Relaxed point defects in CuCdGaS3 (Cm)

Each is one defect in a periodic cell, named by the atoms that it adds and removes. Nearby atoms may have rearranged, and its site needn't be the most stable one. Unless it was free, the lattice is the bulk crystal's, which may come from another functional.

Cr in place of one Ga atom (Cd8CrCu8Ga7S24, charge -1, atomic moments summing to 3.3 μB), loosely relaxed in r2SCAN:
48
Lattice="2.3678 7.6942 -5.0173 2.3678 -7.6942 -5.0173 -10.4908 0 -4.9899" pbc="T T T"
S -2.967 -1.926 -11.963
S -2.967 1.922 -11.962
Ga -5.229 -1.936 -11.867
Ga -5.229 1.929 -11.868
S -5.89 -3.865 -10.668
S -5.892 -0.004 -10.664
S -5.891 3.858 -10.67
Cu -1.656 -1.94 -10.054
Cu -1.655 1.938 -10.054
Cu -8.048 7.691 -9.972
S -8.554 -5.769 -8.871
S -2.124 -3.84 -8.89
S -8.573 -1.926 -8.889
S -2.101 -0.001 -8.907
S -8.574 1.92 -8.889
S -2.124 3.837 -8.89
S -8.553 5.763 -8.871
Cd 1.804 -1.944 -8.537
Cd -4.571 -0.003 -8.453
Cd 1.803 1.936 -8.537
Cd -4.588 -3.871 -8.447
Cd -4.588 3.869 -8.449
S 1.114 -3.817 -6.98
S -5.31 -1.933 -6.976
S 1.13 -0.003 -7.017
S -5.311 1.929 -6.979
S 1.113 3.809 -6.98
Ga -7.581 -1.922 -6.874
Ga -1.142 -0.001 -6.866
Ga -7.582 1.916 -6.875
Ga -1.164 -3.786 -6.845
Ga -1.164 3.781 -6.846
S -1.832 -5.651 -5.705
S -8.227 -0.003 -5.683
S -1.833 5.644 -5.704
S -1.839 -1.876 -5.647
S -1.841 1.873 -5.646
Cu 2.361 -0.002 -5.061
Cu 2.371 -3.848 -5.045
Cu -4.096 -1.892 -4.996
Cu -4.102 1.89 -4.999
Cu 2.37 3.843 -5.046
S -4.604 -0.001 -3.869
Cd -0.567 -1.885 -3.379
Cd -7.011 -0.001 -3.431
Cd -0.568 1.878 -3.379
S -1.171 -0.003 -1.859
Cr -3.543 -0.004 -1.781

Cr in place of one Ga atom (Cd8CrCu8Ga7S24, charge -3, atomic moments summing to 3.2 μB), loosely relaxed in r2SCAN:
48
Lattice="2.3678 7.6942 -5.0173 2.3678 -7.6942 -5.0173 -10.4908 0 -4.9899" pbc="T T T"
S -2.974 -1.897 -11.969
S -2.982 1.901 -11.971
Ga -5.249 -1.941 -11.825
Ga -5.26 1.937 -11.824
Cr 1.154 -0.005 -11.689
S -5.896 -3.906 -10.678
S -5.907 -0.008 -10.661
S -5.91 3.908 -10.681
Cu -8.11 -3.883 -10.028
Cu -1.723 -1.957 -10.021
Cu -1.746 1.978 -10.018
S -8.55 -5.792 -8.87
S -2.13 -3.881 -8.882
S -8.533 -1.941 -8.91
S -2.107 0.006 -8.903
S -8.545 1.94 -8.917
S -2.139 3.897 -8.872
S -8.545 5.786 -8.867
Cd -4.603 -3.899 -8.463
Cd 1.821 -1.976 -8.494
Cd -4.586 -0.009 -8.469
Cd 1.811 1.933 -8.522
Cd -4.613 3.91 -8.475
S 1.106 -3.876 -6.97
S -5.312 -1.946 -7.002
S 1.128 -0.012 -7.006
S -5.316 1.948 -7.024
S 1.103 3.839 -6.989
Ga -7.591 -1.892 -6.856
Ga -1.147 -0.004 -6.864
Ga -7.595 1.899 -6.869
Ga -1.179 -3.866 -6.828
Ga -1.181 3.852 -6.82
S -1.816 -1.903 -5.679
S -1.823 1.89 -5.676
S -1.898 -5.643 -5.613
S -8.215 0.009 -5.649
S -1.874 5.636 -5.597
Cu -4.052 -1.885 -5.059
Cu -4.071 1.903 -5.08
Cu 2.359 3.878 -5.053
Cu -10.437 -0.005 -5.024
Cu 2.358 0 -5.05
S -4.445 0.013 -3.912
Cd -0.53 -1.882 -3.425
Cd -6.84 0.004 -3.436
Cd -0.541 1.844 -3.419
S -1.184 -0.021 -1.944

Cr in place of one Ga atom (Cd8CrCu8Ga7S24, charge -2, atomic moments summing to 3.8 μB), relaxed in r2SCAN:
48
Lattice="2.3678 7.6942 -5.0173 2.3678 -7.6942 -5.0173 -10.4908 0 -4.9899" pbc="T T T"
S -2.96 -1.898 -11.957
S -2.964 1.899 -11.958
Ga -5.219 -1.926 -11.879
Ga -5.223 1.921 -11.879
Cr 1.152 -0.005 -11.686
S -5.885 -3.869 -10.688
S -5.896 -0.003 -10.667
S -5.889 3.864 -10.688
Cu -1.709 -1.964 -10.01
Cu -1.723 1.972 -10.007
S -8.562 -5.793 -8.875
S -2.145 -3.885 -8.873
S -8.546 -1.946 -8.91
S -2.116 0.001 -8.9
S -8.552 1.938 -8.909
S -2.146 3.892 -8.867
S -8.559 5.783 -8.875
Cd -4.6 -3.898 -8.451
Cd 1.796 -1.962 -8.503
Cd 1.791 1.944 -8.518
Cd -4.602 3.901 -8.455
Cd -4.576 -0.002 -8.449
S 1.102 -3.864 -6.971
S -5.313 -1.946 -7.002
S 1.126 -0.004 -7.002
S -5.314 1.946 -7.01
S 1.104 3.846 -6.979
Ga -7.58 -1.91 -6.886
Ga -1.15 -0.002 -6.861
Ga -7.581 1.904 -6.888
Ga -1.185 -3.85 -6.819
Ga -1.181 3.843 -6.815
S -1.826 -1.891 -5.673
S -8.21 -0.002 -5.666
S -1.829 1.885 -5.671
S -1.894 -5.635 -5.613
S -1.88 5.628 -5.603
Cu 2.376 -3.88 -5.051
Cu 2.358 -0.003 -5.051
Cu -4.072 1.896 -5.056
Cu 2.368 3.869 -5.055
Cu -4.062 -1.889 -5.046
Cu -10.44 -0.005 -5.026
S -4.468 0.005 -3.906
Cd -0.553 -1.872 -3.42
Cd -6.849 0.002 -3.43
Cd -0.56 1.855 -3.418
S -1.185 -0.01 -1.94

Cr in place of one Ga atom (Cd8CrCu8Ga7S24, atomic moments summing to 2.6 μB), loosely relaxed in r2SCAN:
48
Lattice="2.3678 7.6942 -5.0173 2.3678 -7.6942 -5.0173 -10.4908 0 -4.9899" pbc="T T T"
S -2.948 -1.923 -11.996
S -2.945 1.914 -11.997
Ga -5.217 -1.925 -11.881
Ga -5.215 1.921 -11.878
Cr 1.106 -0.001 -11.674
S -5.888 -3.846 -10.677
S -5.888 -0.003 -10.675
S -5.886 3.842 -10.674
Cu -1.665 -1.933 -10.066
Cu -1.651 1.92 -10.071
Cu -8.11 3.832 -10.027
S -8.545 -5.766 -8.889
S -2.124 -3.84 -8.901
S -8.586 -1.917 -8.878
S -2.109 -0.003 -8.908
S -8.58 1.912 -8.878
S -2.124 3.827 -8.907
S -8.549 5.766 -8.89
Cd -4.599 -3.843 -8.451
Cd 1.829 -1.936 -8.498
Cd -4.586 -0.004 -8.456
Cd 1.838 1.939 -8.482
Cd -4.597 3.834 -8.448
S 1.12 -3.82 -6.975
S -5.318 -1.918 -6.953
S 1.126 -0.002 -7.004
S 1.116 3.824 -6.969
Ga -1.148 -3.756 -6.872
Ga -7.591 -1.924 -6.864
Ga -1.144 -0.003 -6.872
Ga -7.589 1.919 -6.863
S -5.315 1.909 -6.949
Ga -1.153 3.752 -6.875
S -1.816 -5.622 -5.68
S -1.844 -1.88 -5.659
S -8.259 -0.002 -5.665
S -1.842 1.874 -5.66
S -1.829 5.619 -5.689
Cu 2.373 -0.004 -5.055
Cu 2.378 -3.834 -5.042
Cu -4.099 -1.896 -4.99
Cu -4.094 1.885 -4.985
S -4.433 -0.008 -3.788
Cd -6.933 -0.006 -3.454
Cd -0.575 -1.904 -3.406
Cd -0.569 1.906 -3.407
S -1.34 0.002 -1.933
Cu -0.009 0.002 -0.049
